Relaxed surfaces of BaSr3In6Ga2Ge15 (R3)

Miller indices refer to the conventional cell with roughly a = 15.8 Å, c = 19.3 Å. A slab's termination, or an adsorbate's site, needn't be the most stable one. Unless it was free, the lattice is the bulk crystal's, which may come from another functional.

A (10-10) slab (6 Ba, 12 Ga, 90 Ge, 36 In and 18 Sr atoms), relaxed in r2SCAN with the first 56 atoms held:
162
Lattice="15.8289 0 0 0 19.2624 0 0 0 29.3283" pbc="T T F"
Ge 2.367 5.867 12.29
Sr 3.449 18.026 12.469
Ga 12.524 4.324 12.694
Ge 3.389 14.121 12.678
Ge 10.062 4.801 12.836
Ge 7.841 8.474 13.043
In 5.999 14.473 12.981
Ge 6.911 1.28 13.117
In 7.745 18.002 13.059
Sr 6.699 5.184 13.169
Ga 8.863 10.744 13.182
In 3.021 11.582 13.43
Ge 2.988 2.053 13.521
Ge 12.914 2.053 13.648
Ge 14.291 5.867 13.727
In 12.977 11.582 13.723
Sr 10.064 13.873 13.686
In 1.488 15.56 13.947
Ge 10.307 18.052 13.941
Ge 5.546 8.474 13.992
In 8.96 2.718 14.129
In 0.975 0.452 14.246
Ge 15.145 10.071 14.173
Ge 7.085 12.288 14.196
Ga 2.356 4.324 14.336
In 9.475 6.873 14.424
Ge 13.444 14.121 14.417
Ge 4.964 1.101 14.636
Sr 13.595 18.026 14.574
Ge 6.271 16.491 14.712
Ge 10.961 1.101 14.802
Ge 5.157 10.791 14.789
Ge 10.732 10.791 14.893
Ge 15.769 4.37 15.1
Sr 1.319 7.452 15.124
Ge 14.885 2.053 15.161
Ge 0.977 11.631 15.208
In 13.782 8.052 15.275
Ge 15.733 13.943 15.344
Ge 2.056 17.643 15.548
Ge 11.228 8.474 15.628
Ge 4.544 18.052 15.633
Ge 10.241 16.491 15.896
Sr 4.446 13.873 15.971
In 5.379 6.873 16.112
Ge 3.711 4.801 16.398
Ge 7.914 3.551 16.45
Ge 7.914 5.971 16.45
Ba 7.914 9.574 16.45
Ge 7.914 13.16 16.45
In 11.877 14.473 16.526
Ga 7.914 15.695 16.45
Ba 7.914 19.23 16.45
In 5.381 2.718 16.705
Ge 10.282 12.288 16.859
Sr 11.364 5.184 17.039
Ge 11.137 8.06 7.611
Sr 12.074 11.625 8.1
Ge 14.687 14.06 8.184
Ge 15.726 2.072 8.259
Ge 11.152 14.867 8.596
Ge 2.338 17.501 8.638
In 0.144 11.795 8.658
Ge 5.195 14.289 8.742
In 13.497 8.131 8.755
Ga 0.693 4.281 8.865
Ga 4.585 16.707 8.916
In 10.877 5.819 9.061
Ge 7.371 3.632 9.343
Ge 2.675 11.275 9.259
Sr 14.121 17.12 9.289
Ge 13.662 2.28 9.419
Sr 2.148 7.704 9.369
In 1.078 15.29 9.395
In 5.324 5.345 9.476
Ge 6.115 18.521 9.532
Ge 14.938 6.046 9.631
Ge 5.537 8.002 9.648
In 9.641 9.022 9.585
In 1.47 0.446 9.753
In 9.18 13.598 9.876
Ge 3.13 13.725 10.141
Ge 12.983 13.97 10.057
Ga 10.232 16.554 10.145
Ge 2.802 4.439 10.233
Ge 13.002 4.553 10.164
Ge 14.285 10.184 10.18
Ge 6.912 14.781 10.51
Ge 7.839 17.119 10.519
Ge 8.803 5.243 10.65
In 5.863 1.766 10.662
Ge 7.736 7.574 10.746
Sr 5.429 11.407 10.72
Sr 9.154 0.962 10.929
Ge 3.255 2.091 11.006
Ge 10.016 11.288 10.955
Ge 12.507 11.669 11.134
In 13.239 0.528 11.45
Ge 2.305 10.053 11.423
Ge 0.105 16.376 11.812
Ge 15.803 6.752 11.887
In 4.042 7.996 11.942
Ga 0.018 9.259 11.935
Ge 11.673 17.607 11.872
Ge 15.778 18.822 11.852
Ba 0.048 3.117 12.007
Ba 0.099 12.86 11.957
Sr 12.346 8.076 12.235
In 13.395 15.542 12.203
Ge 11.269 1.204 17.264
Ga 4.586 10.74 17.253
Ge 2.162 11.28 17.399
In 13.875 1.603 17.499
In 15.598 5.262 17.581
Sr 14.636 11.544 17.557
Ge 14.84 7.878 17.739
Ge 15.732 14.795 17.659
Ga 0.93 17.036 17.719
Sr 2.023 0.747 17.941
Ge 10.858 8.504 18.123
In 10.959 17.891 18.126
Ge 4.867 8.482 18.256
Ge 6.353 12.27 18.29
In 5.02 18.055 18.343
Ge 2.357 5.327 18.475
In 9.44 2.699 18.581
Ge 13.415 14.868 18.626
Ge 14.883 18.557 18.553
Ge 7.173 16.486 18.729
In 1.217 9.205 18.799
In 8.895 6.801 18.936
Ga 10.337 10.833 18.965
Ge 5.57 1.347 19.063
In 1.727 13.352 19.053
Sr 5.47 5.227 19.214
Ge 14.139 3.74 19.268
Ge 12.867 7.641 19.256
Sr 9.18 13.893 19.443
In 5.522 14.552 19.533
Ge 2.776 17.222 19.499
Ge 7.823 10.67 19.562
Ge 7.896 0.84 19.681
Ge 3.096 7.469 19.682
Ge 6.907 8.489 19.663
Ge 13.07 17.127 19.672
Ge 8.834 17.898 19.911
Ge 12.371 5.286 19.953
Ga 0.441 2.803 20.258
Ge 10.048 4.723 20.273
Sr 12.532 0.864 20.359
In 13.082 13.077 20.628
Ge 3.217 14.973 20.579
Ge 15.792 0.43 20.651
Ge 2.523 4.082 20.695
In 3.537 1.609 20.838
Ba 0.089 6.529 20.795
Ge 15.444 10.287 20.769
In 12.803 9.807 20.934
Ge 15.708 12.595 20.95
Ba 0.088 16.067 21.034
Ge 10.92 11.659 21.319
Ge 2.121 18.696 21.457

A (21-31) slab (6 Ba, 12 Ga, 90 Ge, 36 In and 18 Sr atoms), relaxed in r2SCAN with the first 65 atoms held:
162
Lattice="11.1689 0 0 -0.143 24.9314 0 0 0 30.5911" pbc="T T F"
Ge 1.196 18.288 12.115
Ge 8.908 20.978 12.418
Ge -0.116 22.361 12.439
In 2.089 20.785 12.458
Ba 5.522 12.478 12.684
Ge 11.038 2.457 12.903
Ge 9.14 4.038 13.072
In 1.944 4.135 13.078
Ge 9.764 6.508 13.209
Ge 1.092 6.674 13.195
Sr 5.361 18.059 13.271
Sr 2.706 0.519 13.369
Ge 3.366 15.212 13.523
Ge 7.593 15.273 13.62
In 9.01 12.975 13.879
Ga 2.175 13.05 13.876
In 5.387 22.422 13.855
Ga 5.562 2.19 14.102
Ge 4.296 9.398 14.15
Sr 0.789 9.967 14.11
Ga 6.858 9.483 14.167
Ge 2.057 17.195 14.162
Ge 8.985 17.152 14.249
Ge 7.563 21.049 14.495
Ge 0.028 23.526 14.65
Ge 3.325 21.024 14.824
Ge 7.648 3.308 14.887
Ge 8.27 7.559 14.951
Ge 3.511 3.33 15.06
In 11.083 1.191 15.232
In 2.768 7.378 15.156
Ge 0.097 13.529 15.205
In 5.416 15.183 15.236
Ba 11.045 19.932 15.18
Ge 5.377 24.8 15.188
Ge 3.548 11.488 15.325
Ge 7.497 11.489 15.504
In -0.015 16.199 15.499
Ge 3.275 18.722 15.805
In 7.564 18.731 15.881
In 6.845 5.577 16.047
In 8.975 22.787 15.957
Ga 1.908 22.675 16.098
Sr 10.297 5.14 16.218
Ge 4.191 5.438 16.176
Ge 5.481 12.728 16.262
Ge 8.886 1.857 16.479
Ge 2.165 1.879 16.608
Ge 5.308 17.47 16.62
Ge 7.361 24.744 16.727
Ge 3.365 24.641 16.756
In 9.72 8.477 17.02
Sr 8.527 14.468 16.988
Ge 1.244 8.303 17.118
Sr 5.609 21.901 17.23
Ge 8.956 10.993 17.422
Ge -0.068 12.376 17.443
In 2.136 10.8 17.461
Ba 5.569 2.492 17.688
Ge 10.942 17.403 17.907
Ge 9.044 18.984 18.075
In 1.849 19.081 18.081
Ge 9.668 21.454 18.213
Ge 0.997 21.62 18.199
Sr 5.408 8.073 18.275
Ge 0.041 12.334 7.679
Ge 7.396 0.587 7.763
Ge 1.041 17.055 8.006
In 1.622 14.435 8.164
Ge 3.506 0.584 8.449
Sr 5.48 3.312 8.468
Ge 9.621 13.856 8.586
Sr 2.564 10.137 8.737
Ge 10.039 16.272 8.741
Ge 2.041 2.511 8.945
Ge 7.923 5.797 9.042
In 8.716 23.624 8.964
In 5.622 7.102 9.16
Ga 5.534 12.022 9.337
Ge 0.085 8.47 9.41
Ga 2.334 23.54 9.45
Ga 6.889 19.518 9.608
Sr 0.5 20.093 9.599
Ge 8.461 1.625 9.685
Ge 7.611 13.245 9.881
Ge 3.437 13.343 9.943
Ge 8.293 17.5 9.926
Ge 4.521 19.364 9.911
Ba 0.128 5.086 9.986
In 2.789 17.415 10.113
In 5.673 0.327 10.154
Ge 5.443 9.686 10.217
In 10.948 11.066 10.183
Ge -0.021 23.474 10.197
In 11.156 1.265 10.413
Ge 3.591 21.552 10.365
Ge 3.62 6.18 10.522
Ge 7.573 21.72 10.472
In 9.036 7.71 10.716
Ge 3.271 3.733 10.791
In 7.613 3.86 10.911
In 6.87 15.532 11.021
Ga 1.816 7.856 11.119
Ge 4.154 15.411 11.161
Ge 5.513 22.837 11.243
Ge 8.783 11.759 11.492
Ge 2.082 11.915 11.555
Ge 5.349 2.563 11.659
Ge 7.451 9.662 11.708
Ge 3.428 9.701 11.808
Sr 0.314 15.111 11.825
In 9.672 18.397 12.024
Sr 6.202 6.528 12.594
Sr 8.511 24.603 12.724
Sr 2.602 15.693 18.456
Ge 3.437 5.195 18.56
Sr 0.484 24.834 18.588
Ge 7.611 5.346 18.679
In 9.025 2.985 18.823
In 5.459 12.449 18.834
Ga 2.284 2.979 18.906
Ga 5.59 17.151 19.064
Ga 6.715 24.416 19.148
Ge 2.209 7.252 19.166
Ge 4.176 24.366 19.163
Ge 8.969 7.254 19.356
Ge 7.665 11.025 19.567
Ge -0.018 13.623 19.608
Ge 3.438 10.879 19.801
Ge 8.049 22.448 19.897
Ge 7.694 18.118 19.963
Ge 3.497 18.316 20.043
In 0.057 6.013 20.091
Ba 0.015 9.931 20.052
Ge 0.18 3.334 20.219
Ge 5.614 14.866 20.158
In 2.671 22.436 20.255
In 5.403 5.263 20.399
In 10.89 16.239 20.387
Ge 3.617 1.475 20.454
Ge 7.353 1.496 20.49
Ga 2.2 12.913 20.487
In 6.513 20.415 20.608
In 8.821 13.163 20.801
In 7.371 8.747 20.942
Ge 3.17 8.706 21.064
Ge 9.722 1.188 21.171
Sr 0.857 19.761 21.372
Ge 4.033 20.374 21.409
In 10.016 23.335 21.384
Ge 5.49 2.726 21.577
Ge 3.454 14.697 21.563
Ge 2.168 16.815 21.656
Sr 8.353 4.321 21.772
Ge 8.797 17.011 21.924
Ge 5.252 7.536 21.992
Sr 5.505 12.286 22.069
In 1.647 0.68 22.24
Ge 7.335 14.865 22.152
Ge 1.158 22.958 22.525
Ba 5.38 17.412 22.56
Ge 11.034 2.702 22.677

A (21-31) slab (6 Ba, 12 Ga, 90 Ge, 36 In and 18 Sr atoms), relaxed in r2SCAN with the first 65 atoms held:
162
Lattice="11.1689 0 0 -0.143 24.9314 0 0 0 30.5911" pbc="T T F"
Ge 1.196 18.288 12.115
Ge 8.908 20.978 12.418
Ge -0.116 22.361 12.439
In 2.089 20.785 12.458
Ba 5.522 12.478 12.684
Ge 11.038 2.457 12.903
Ge 9.14 4.038 13.072
In 1.944 4.135 13.078
Ge 9.764 6.508 13.209
Ge 1.092 6.674 13.195
Sr 5.361 18.059 13.271
Sr 2.706 0.519 13.369
Ge 3.366 15.212 13.523
Ge 7.593 15.273 13.62
In 9.01 12.975 13.879
Ga 2.175 13.05 13.876
In 5.387 22.422 13.855
Ga 5.562 2.19 14.102
Ge 4.296 9.398 14.15
Sr 0.789 9.967 14.11
Ga 6.858 9.483 14.167
Ge 2.057 17.195 14.162
Ge 8.985 17.152 14.249
Ge 7.563 21.049 14.495
Ge 0.028 23.526 14.65
Ge 3.325 21.024 14.824
Ge 7.648 3.308 14.887
Ge 8.27 7.559 14.951
Ge 3.511 3.33 15.06
In 11.083 1.191 15.232
In 2.768 7.378 15.156
Ge 0.097 13.529 15.205
In 5.416 15.183 15.236
Ba 11.045 19.932 15.18
Ge 5.377 24.8 15.188
Ge 3.548 11.488 15.325
Ge 7.497 11.489 15.504
In -0.015 16.199 15.499
Ge 3.275 18.722 15.805
In 7.564 18.731 15.881
In 6.845 5.577 16.047
In 8.975 22.787 15.957
Ga 1.908 22.675 16.098
Sr 10.297 5.14 16.218
Ge 4.191 5.438 16.176
Ge 5.481 12.728 16.262
Ge 8.886 1.857 16.479
Ge 2.165 1.879 16.608
Ge 5.308 17.47 16.62
Ge 7.361 24.744 16.727
Ge 3.365 24.641 16.756
In 9.72 8.477 17.02
Sr 8.527 14.468 16.988
Ge 1.244 8.303 17.118
Sr 5.609 21.901 17.23
Ge 8.956 10.993 17.422
Ge -0.068 12.376 17.443
In 2.136 10.8 17.461
Ba 5.569 2.492 17.688
Ge 10.942 17.403 17.907
Ge 9.044 18.984 18.075
In 1.849 19.081 18.081
Ge 9.668 21.454 18.213
Ge 0.997 21.62 18.199
Sr 5.408 8.073 18.275
Ge -0.02 12.317 7.656
Ge 7.415 0.568 7.786
Ge 1.056 17.04 7.947
In 1.591 14.401 8.137
Ge 3.51 0.573 8.299
Sr 5.504 3.24 8.44
Ge 9.603 13.876 8.593
Sr 2.537 10.196 8.734
Ge 10.067 16.273 8.771
Ge 2.032 2.482 8.915
In 8.77 23.614 8.965
Ge 7.855 5.787 9.088
In 5.58 7.128 9.225
Ga 5.512 12.05 9.327
Ge 0.071 8.46 9.398
Ga 2.382 23.558 9.408
Ga 6.892 19.51 9.608
Sr 0.552 20.106 9.583
Ge 8.466 1.58 9.732
Ge 7.599 13.246 9.882
Ge 3.41 13.356 9.942
Ge 8.295 17.488 9.929
Ba 0.126 5.047 10.005
Ge 4.527 19.34 9.974
In 5.607 0.282 10.113
In 2.764 17.402 10.087
Ge 5.42 9.717 10.225
In 10.924 11.065 10.18
Ge 0.029 23.474 10.203
In 11.16 1.244 10.432
Ge 3.587 21.547 10.352
Ge 7.585 21.718 10.462
Ge 3.605 6.142 10.631
In 9.021 7.699 10.725
Ge 3.266 3.685 10.768
In 7.598 3.826 10.928
In 6.866 15.533 11.023
Ga 1.8 7.856 11.108
Ge 4.147 15.418 11.159
Ge 5.516 22.817 11.242
Ge 8.768 11.754 11.496
Ge 5.327 2.515 11.647
Ge 2.066 11.915 11.558
Ge 7.434 9.658 11.704
Ge 3.413 9.704 11.81
Sr 0.339 15.111 11.804
In 9.673 18.402 12.025
Sr 6.2 6.501 12.648
Sr 8.459 24.51 12.7
Sr 2.608 15.701 18.457
Ge 3.436 5.198 18.558
Sr 0.494 24.836 18.596
Ge 7.608 5.344 18.678
In 9.018 2.98 18.825
In 5.467 12.452 18.834
Ga 2.285 2.981 18.906
Ga 5.584 17.161 19.066
Ga 6.714 24.424 19.149
Ge 2.215 7.262 19.167
Ge 4.178 24.378 19.167
Ge 8.98 7.245 19.354
Ge 7.675 11.036 19.575
Ge -0.001 13.624 19.606
Ge 3.445 10.886 19.797
Ge 8.044 22.449 19.892
Ge 7.691 18.124 19.964
Ge 3.499 18.327 20.047
In 0.073 6.009 20.092
Ba 0.011 9.93 20.051
Ge 0.173 3.33 20.2
Ge 5.598 14.869 20.157
In 2.676 22.441 20.256
In 5.398 5.239 20.403
In 10.895 16.245 20.38
Ge 3.625 1.491 20.459
Ge 7.344 1.505 20.494
Ga 2.208 12.917 20.49
In 6.511 20.423 20.616
In 8.837 13.168 20.797
In 7.377 8.744 20.931
Ge 3.183 8.717 21.057
Ge 9.701 1.188 21.178
Sr 0.871 19.783 21.391
Ge 4.035 20.377 21.434
In 10.012 23.339 21.379
Ge 5.492 2.727 21.632
Ge 3.446 14.707 21.575
Ge 2.163 16.826 21.655
Sr 8.35 4.321 21.773
Ge 8.796 17.001 21.913
Ge 5.257 7.536 21.964
Sr 5.495 12.281 22.067
Ge 7.335 14.861 22.13
In 1.658 0.689 22.235
Ge 1.155 22.966 22.522
Ba 5.382 17.412 22.563
Ge 11.034 2.708 22.662

A (2-1-13) slab (6 Ba, 12 Ga, 90 Ge, 36 In and 18 Sr atoms), relaxed in r2SCAN with the first 66 atoms held:
162
Lattice="11.1689 0 0 -0.0477 25.017 0 0 0 30.5898" pbc="T T F"
Ge 1.244 6.439 12.206
In 9.72 6.622 12.287
In 0.033 2.478 12.566
Ge 9.032 4.05 12.578
Ge 2.105 4.145 12.561
Sr 5.408 5.376 12.717
Ba 5.522 12.491 12.886
Ge 0.075 22.577 12.932
Ga 1.956 20.908 13.12
In 9.023 21.087 13.125
Sr 5.657 19.538 13.18
Ge 9.716 18.483 13.412
Ge 1.044 18.594 13.536
Ge 3.548 9.785 13.679
Sr 2.611 24.756 13.703
Ge 7.497 9.642 13.787
In 9.01 11.834 14.001
Ga 2.175 11.881 14.06
Sr 10.249 15.256 14.123
Ge 5.356 2.344 14.255
Ge 4.143 15.468 14.336
Ge 5.425 22.911 14.274
In 2.136 7.663 14.41
In 6.798 15.655 14.37
Ge 8.956 7.81 14.541
Ge 3.323 3.747 14.768
In 7.612 3.692 14.821
Ge 10.99 1.274 14.974
Ge 3.413 21.561 15.088
Ge 5.481 9.779 15.233
Ge 0.097 11.106 15.24
Ge 7.409 21.646 15.153
In 2.72 17.448 15.275
Ge 8.223 17.72 15.297
Ba 11.092 4.973 15.361
In 10.988 23.669 15.358
Ga 5.514 0.156 15.48
Ge 3.366 13.461 15.577
Ge 11.101 8.623 15.66
Ge 7.593 13.42 15.685
Ge 7.61 6.192 15.844
Ge 3.373 5.913 16.021
Ge 9.092 2.088 16.339
Ge 4.249 19.465 16.288
In 1.897 2.142 16.42
Ga 6.811 19.503 16.367
In 5.435 7.527 16.558
In 5.416 12.073 16.581
Ge 8.791 23.071 16.64
Sr 0.741 19.838 16.72
Ge 2.07 22.982 16.734
Ge 7.6 0.198 16.845
Ge 3.463 0.073 16.966
Sr 8.527 10.242 17.061
Ge 1.196 16.433 17.193
In 9.672 16.616 17.274
Ge 2.057 14.139 17.547
In -0.015 12.472 17.552
Ge 8.985 14.044 17.564
Sr 5.361 15.37 17.704
Ge 0.075 7.554 17.918
Ba 5.474 22.485 17.873
Ga 1.956 5.885 18.106
In 9.023 6.064 18.111
Sr 5.657 4.514 18.167
Ge 9.716 3.46 18.399
Ge 0.293 12.967 7.596
Ba 5.647 2.49 8.127
Ge 9.69 8.527 8.07
Ge 3.701 24.851 8.168
In 9.589 11.264 8.323
Sr 6.048 9.666 8.54
Ga 1.652 11.132 8.549
In 9.446 2.293 8.76
Ge 0.91 8.841 8.771
Sr 2.759 14.691 8.868
Ge 4.188 5.494 9.091
Ge 5.531 12.865 9.057
Ge 7.821 0.106 9.297
Sr 10.963 5.7 9.339
Ge 5.363 17.355 9.276
In 2.405 22.993 9.529
Ge 8.907 23.018 9.546
Ga 2.448 1.459 9.569
In 6.764 5.775 9.684
Ge 11 16.48 9.694
In 7.456 18.723 9.983
Ge 3.559 11.551 10.134
Ge 5.386 24.804 10.105
In 2.791 7.484 10.22
Ge 8.439 7.787 10.168
Ge 7.546 11.759 10.163
In 11.069 13.766 10.244
Ge 0.18 0.993 10.382
Ga 5.566 15.079 10.438
Ge 3.392 3.579 10.514
Ge 3.703 18.568 10.467
Ba 11.119 19.958 10.485
Ge 11.116 23.546 10.626
Ge 7.623 3.397 10.698
Ge 7.692 21.264 10.814
Ge 3.342 20.922 11.02
Ge 4.347 9.434 11.313
Ge 9.191 17.105 11.299
Ga 6.956 9.501 11.412
In 1.769 17.029 11.493
In 5.434 22.558 11.502
In 5.392 2.033 11.608
Ge 8.923 13.137 11.674
Ge 2.126 12.941 11.753
Sr 0.655 9.898 11.94
Ge 7.629 15.258 11.851
Ge 3.459 15.043 12
Sr 8.789 0.039 12.485
Sr 2.749 9.4 18.423
Sr 11.035 0.16 18.496
Ge 1.06 3.537 18.531
Ge 3.489 19.766 18.691
Ge 7.393 19.653 18.799
Ga 2.091 21.841 18.956
In 8.866 21.942 19.024
Ge 4.298 0.655 19.194
Ge 5.495 7.746 19.28
Ge 5.372 12.282 19.279
In 7.066 0.603 19.412
In 1.952 17.726 19.492
Ge 9.005 17.86 19.551
Ge 3.353 13.814 19.709
Ge 11.071 11.308 19.934
In 7.52 13.917 19.907
Ge -0.001 21.119 20.028
Ge 3.527 6.344 20.131
Ge 7.476 6.516 20.232
Ba 11.066 14.967 20.32
Ge 5.367 19.647 20.325
Ge 2.917 23.785 20.257
In 2.701 2.543 20.385
In 10.836 8.745 20.393
Ge 8.542 2.61 20.52
Ga 5.447 9.99 20.497
Ge 8.862 11.806 20.754
Sr 11.038 5.461 20.892
Ge 10.993 18.745 20.907
Ge 3.278 15.913 21.013
In 5.629 17.003 21.049
Ge 7.45 23.392 21.001
Ga 6.71 4.279 21.079
In 2.155 11.942 21.2
Ge 7.76 9.789 21.305
Ge 8.1 16.252 21.321
Ge 1.437 0.358 21.514
In 4.943 22.172 21.488
Ge 4.299 4.374 21.576
Ge 2.086 7.779 21.592
Sr 8.391 20.178 21.811
Ge 3.389 9.734 21.861
In 9.666 0.526 21.995
Ge 8.84 7.714 21.991
Sr 5.02 0.784 22.178
In 0.083 22.663 22.288
Ge 2.629 23.646 22.933
Ge 8.641 23.423 23.282

A (2-1-13) slab (6 Ba, 12 Ga, 90 Ge, 36 In and 18 Sr atoms), relaxed in r2SCAN with the first 66 atoms held:
162
Lattice="11.1689 0 0 -0.0477 25.017 0 0 0 30.5898" pbc="T T F"
Ge 1.244 6.439 12.206
In 9.72 6.622 12.287
In 0.033 2.478 12.566
Ge 9.032 4.05 12.578
Ge 2.105 4.145 12.561
Sr 5.408 5.376 12.717
Ba 5.522 12.491 12.886
Ge 0.075 22.577 12.932
Ga 1.956 20.908 13.12
In 9.023 21.087 13.125
Sr 5.657 19.538 13.18
Ge 9.716 18.483 13.412
Ge 1.044 18.594 13.536
Ge 3.548 9.785 13.679
Sr 2.611 24.756 13.703
Ge 7.497 9.642 13.787
In 9.01 11.834 14.001
Ga 2.175 11.881 14.06
Sr 10.249 15.256 14.123
Ge 5.356 2.344 14.255
Ge 4.143 15.468 14.336
Ge 5.425 22.911 14.274
In 2.136 7.663 14.41
In 6.798 15.655 14.37
Ge 8.956 7.81 14.541
Ge 3.323 3.747 14.768
In 7.612 3.692 14.821
Ge 10.99 1.274 14.974
Ge 3.413 21.561 15.088
Ge 5.481 9.779 15.233
Ge 0.097 11.106 15.24
Ge 7.409 21.646 15.153
In 2.72 17.448 15.275
Ge 8.223 17.72 15.297
Ba 11.092 4.973 15.361
In 10.988 23.669 15.358
Ga 5.514 0.156 15.48
Ge 3.366 13.461 15.577
Ge 11.101 8.623 15.66
Ge 7.593 13.42 15.685
Ge 7.61 6.192 15.844
Ge 3.373 5.913 16.021
Ge 9.092 2.088 16.339
Ge 4.249 19.465 16.288
In 1.897 2.142 16.42
Ga 6.811 19.503 16.367
In 5.435 7.527 16.558
In 5.416 12.073 16.581
Ge 8.791 23.071 16.64
Sr 0.741 19.838 16.72
Ge 2.07 22.982 16.734
Ge 7.6 0.198 16.845
Ge 3.463 0.073 16.966
Sr 8.527 10.242 17.061
Ge 1.196 16.433 17.193
In 9.672 16.616 17.274
Ge 2.057 14.139 17.547
In -0.015 12.472 17.552
Ge 8.985 14.044 17.564
Sr 5.361 15.37 17.704
Ge 0.075 7.554 17.918
Ba 5.474 22.485 17.873
Ga 1.956 5.885 18.106
In 9.023 6.064 18.111
Sr 5.657 4.514 18.167
Ge 9.716 3.46 18.399
Ge 0.245 12.957 7.609
Ge 9.642 8.446 7.993
Ba 5.636 2.495 8.127
Ge 3.691 24.851 8.166
In 9.582 11.185 8.332
Sr 6.157 9.631 8.516
Ga 1.637 11.169 8.602
In 9.433 2.3 8.775
Ge 0.8 8.914 8.873
Sr 2.766 14.622 8.868
Ge 4.155 5.495 9.074
Ge 5.552 12.853 9.08
Ge 7.801 0.108 9.288
Sr 10.951 5.728 9.32
Ge 5.362 17.352 9.298
In 2.387 22.994 9.518
Ga 2.441 1.455 9.568
Ge 8.882 23.034 9.588
In 6.732 5.785 9.673
Ge 11.01 16.49 9.682
In 7.466 18.718 9.968
Ge 3.575 11.564 10.144
Ge 5.373 24.801 10.099
In 2.762 7.505 10.207
Ge 8.423 7.778 10.165
Ge 7.561 11.741 10.186
In 11.069 13.769 10.261
Ge 0.177 0.992 10.388
Ga 5.572 15.072 10.442
Ge 3.388 3.575 10.514
Ge 3.696 18.582 10.459
Ba 11.119 19.958 10.486
Ge 11.103 23.55 10.631
Ge 7.604 3.412 10.704
Ge 7.684 21.254 10.819
Ge 3.337 20.932 11.017
Ge 4.337 9.437 11.301
Ge 9.202 17.102 11.293
Ga 6.947 9.497 11.419
In 1.775 17.033 11.487
In 5.431 22.559 11.5
In 5.384 2.026 11.607
Ge 8.928 13.144 11.679
Ge 2.122 12.951 11.764
Ge 7.631 15.261 11.856
Sr 0.616 9.9 12.012
Ge 3.461 15.048 12
Sr 8.763 0.104 12.479
Sr 11.047 0.168 18.501
Ge 1.056 3.538 18.527
Sr 2.738 9.367 18.491
Ge 3.492 19.769 18.694
Ge 7.391 19.658 18.8
Ga 2.092 21.845 18.957
In 8.866 21.945 19.021
Ge 4.297 0.646 19.196
Ge 5.493 7.734 19.279
Ge 5.351 12.266 19.287
In 7.068 0.599 19.416
In 1.953 17.722 19.482
Ge 8.997 17.858 19.55
Ge 3.355 13.831 19.719
Ge 11.127 11.301 19.931
In 7.526 13.872 19.893
Ge -0.003 21.116 20.022
Ge 3.519 6.348 20.133
Ge 7.468 6.499 20.23
Ba 11.068 14.955 20.317
Ge 5.369 19.678 20.328
Ge 2.923 23.779 20.27
In 2.702 2.547 20.378
In 10.855 8.737 20.402
Ge 8.55 2.602 20.521
Ga 5.447 9.974 20.511
Ge 8.901 11.774 20.735
Sr 11.065 5.454 20.919
Ge 10.989 18.74 20.894
Ge 3.273 15.927 21.02
Ge 7.473 23.407 21.011
Ga 6.703 4.258 21.077
In 5.612 17.044 21.057
In 2.204 11.92 21.225
Ge 7.778 9.776 21.309
Ge 8.062 16.227 21.269
Ge 1.448 0.373 21.538
In 4.973 22.199 21.502
Ge 4.293 4.374 21.588
Ge 2.087 7.74 21.664
Sr 8.399 20.201 21.81
Ge 3.416 9.703 21.909
In 9.704 0.536 22.006
Ge 8.848 7.689 21.98
Sr 5.018 0.814 22.179
In 0.101 22.666 22.278
Ge 2.647 23.638 22.931
Ge 8.668 23.429 23.281
